Relaxed structures: P63/mmc La(0001) on P21/c Pd7Se2(100)

9 cells of La(0001) on 2 of Pd7Se2(100), with [2-1-10] along [010]; the film is strained by −2.9% and −4.6% in the plane and +5.8% along its normal. The learned potential PET-MAD placed the film on the substrate, for up to three pairs of terminations. DFT then relaxed up to 6 Å on each side of the interface, with the rest of the substrate held and the rest of the film rigid, and the same atoms of each slab alone.

The strained slab of P63/mmc La(0001) alone (La36), relaxed in r2SCAN+rVV10:
36
Lattice="-10.7283 0 0 -5.3641 -9.4575 0 0 0 23.04" pbc="T T F"
La -11.385 -6.812 7.118
La -6.025 -3.652 7.218
La -7.843 -6.707 7.299
La -2.443 -3.594 7.346
La -0.642 -0.46 7.307
La -7.84 -0.416 7.321
La -9.707 -3.667 7.41
La -4.314 -0.474 7.424
La -4.297 -6.804 7.482
La -7.727 -8.782 10.136
La -13.057 -5.638 10.147
La -7.717 -2.484 10.079
La -11.401 -8.735 10.207
La -9.605 -5.702 10.187
La -6.031 -5.595 10.202
La -4.23 -2.559 10.179
La -11.384 -2.441 10.234
La -14.931 -8.867 10.271
La -11.356 -6.728 13.269
La -7.78 -6.728 13.269
La -4.204 -6.728 13.269
La -9.568 -3.575 13.269
La -5.992 -3.575 13.269
La -2.416 -3.575 13.269
La -7.78 -0.423 13.269
La -4.204 -0.423 13.269
La -0.628 -0.423 13.269
La -13.157 -7.788 16.222
La -9.581 -7.788 16.222
La -6.005 -7.788 16.222
La -11.369 -4.636 16.222
La -7.793 -4.636 16.222
La -4.217 -4.636 16.222
La -9.581 -1.483 16.222
La -6.005 -1.483 16.222
La -2.429 -1.483 16.222

The interface (La36Pd84Se24), relaxed in r2SCAN+rVV10:
144
Lattice="-10.7283 0 0 -5.3641 -9.4575 0 0 0 40.32" pbc="T T F"
Se -12.131 -6.902 6.92
Se -6.767 -6.902 6.92
Se -6.631 -2.182 6.916
Se -1.267 -2.182 6.916
Pd -13.568 -8.829 7.231
Pd -8.204 -8.829 7.231
Pd -10.565 -4.116 7.224
Pd -5.201 -4.116 7.224
Pd -14.241 -6.339 8.115
Pd -8.877 -6.339 8.115
Pd -9.892 -1.619 8.116
Pd -4.528 -1.619 8.116
Pd -10.752 -8.406 8.342
Pd -5.388 -8.406 8.342
Pd -8.02 -3.678 8.337
Pd -2.656 -3.678 8.337
Pd -11.572 -5.785 9.027
Pd -6.208 -5.785 9.027
Pd -7.201 -1.06 9.019
Pd -1.837 -1.06 9.019
Se -9.447 -4.861 9.973
Se -4.083 -4.861 9.973
Se -9.327 -0.135 9.972
Se -3.963 -0.135 9.972
Pd -12.912 -7.894 10.105
Pd -7.548 -7.894 10.105
Pd -11.228 -3.162 10.107
Pd -5.863 -3.162 10.107
Pd -10.148 -7.202 11.106
Pd -4.784 -7.202 11.106
Pd -8.626 -2.471 11.106
Pd -3.261 -2.471 11.106
Pd -12.885 -5.277 11.462
Pd -7.521 -5.277 11.462
Pd -5.889 -0.548 11.461
Pd -0.525 -0.548 11.461
Pd -13.843 -9.336 12.384
Pd -8.479 -9.336 12.384
Pd -10.295 -4.608 12.384
Pd -4.931 -4.608 12.384
Se -12.187 -7.494 12.493
Se -6.823 -7.494 12.493
Se -11.951 -2.766 12.493
Se -6.587 -2.766 12.493
Pd -14.253 -6.753 13.613
Pd -8.889 -6.753 13.613
Pd -9.886 -2.024 13.613
Pd -4.522 -2.024 13.613
Pd -10.728 -8.742 14.015
Pd -5.364 -8.742 14.015
Pd -8.046 -4.013 14.015
Pd -2.682 -4.013 14.015
Pd -11.57 -6.002 14.418
Pd -6.206 -6.002 14.418
Pd -7.204 -1.273 14.418
Pd -1.84 -1.273 14.418
Se -9.505 -5.261 15.538
Se -4.141 -5.261 15.538
Se -9.269 -0.532 15.538
Se -3.905 -0.532 15.538
Pd -12.978 -8.148 15.646
Pd -7.613 -8.148 15.646
Pd -11.161 -3.419 15.646
Pd -5.797 -3.419 15.646
Pd -10.197 -7.5 16.62
Pd -4.833 -7.5 16.62
Pd -8.577 -2.771 16.62
Pd -3.213 -2.771 16.62
Pd -12.879 -5.613 16.967
Pd -7.515 -5.613 16.967
Pd -5.895 -0.885 16.967
Pd -0.531 -0.885 16.967
Pd -10.273 -4.968 17.942
Pd -4.928 -5.034 17.938
Pd -8.507 -0.153 17.903
Pd -3.182 -0.177 17.938
Se -6.891 -7.802 18.014
Se -6.609 -3.241 18.001
Se -11.864 -3.1 17.996
Se -12.167 -7.835 18.108
Pd -4.528 -2.397 19.05
Pd -9.849 -2.25 19.136
Pd -8.871 -7.079 19.242
Pd -14.257 -7.032 19.27
Pd -5.474 -8.991 19.529
Pd -2.622 -4.283 19.47
Pd -8.071 -4.332 19.631
Pd -10.731 -9.043 19.751
Pd -7.084 -1.662 19.797
Pd -1.826 -1.618 19.876
Pd -11.596 -6.334 19.981
Pd -6.261 -6.39 20.108
Se -8.97 -0.418 20.75
Se -4.287 -5.222 20.923
Pd -11.033 -3.789 20.998
Se -3.935 -1.138 21.024
Se -9.472 -5.691 21.191
Pd -7.865 -8.633 21.379
Pd -13.296 -7.833 21.829
Pd -5.292 -3.097 22.065
Pd -8.432 -2.59 22.063
Pd -10.948 -1.333 22.16
Pd -5.462 -8.074 22.337
Pd -10.504 -7.694 22.297
Pd -7.199 -4.912 22.256
Pd -6.467 -0.634 22.394
Pd -12.557 -5.404 22.627
Pd -2.476 -2.736 22.559
La -4.531 -5.995 23.685
La -10.276 -3.912 23.734
La -7.97 -6.917 23.787
La -4.236 -0.607 23.943
La -8.689 -0.202 23.92
La -6.721 -3.113 24.689
La -11.771 -7.141 24.791
La -0.987 -0.488 24.792
La -2.837 -3.645 25.104
La -15.047 -8.362 27.539
La -8.067 -8.39 27.487
La -6.147 -5.407 27.48
La -9.719 -5.324 27.479
La -8.146 -2.119 27.495
La -11.521 -8.756 27.648
La -11.466 -2.235 27.608
La -4.373 -2.183 27.623
La -13.339 -5.52 27.677
La -11.507 -6.432 30.553
La -7.931 -6.432 30.553
La -4.355 -6.432 30.553
La -9.719 -3.28 30.553
La -6.143 -3.28 30.553
La -2.567 -3.28 30.553
La -7.931 -0.127 30.553
La -4.355 -0.127 30.553
La -0.779 -0.127 30.553
La -13.308 -7.493 33.506
La -9.732 -7.493 33.506
La -6.156 -7.493 33.506
La -11.52 -4.34 33.506
La -7.944 -4.34 33.506
La -4.368 -4.34 33.506
La -9.732 -1.188 33.506
La -6.156 -1.188 33.506
La -2.58 -1.188 33.506
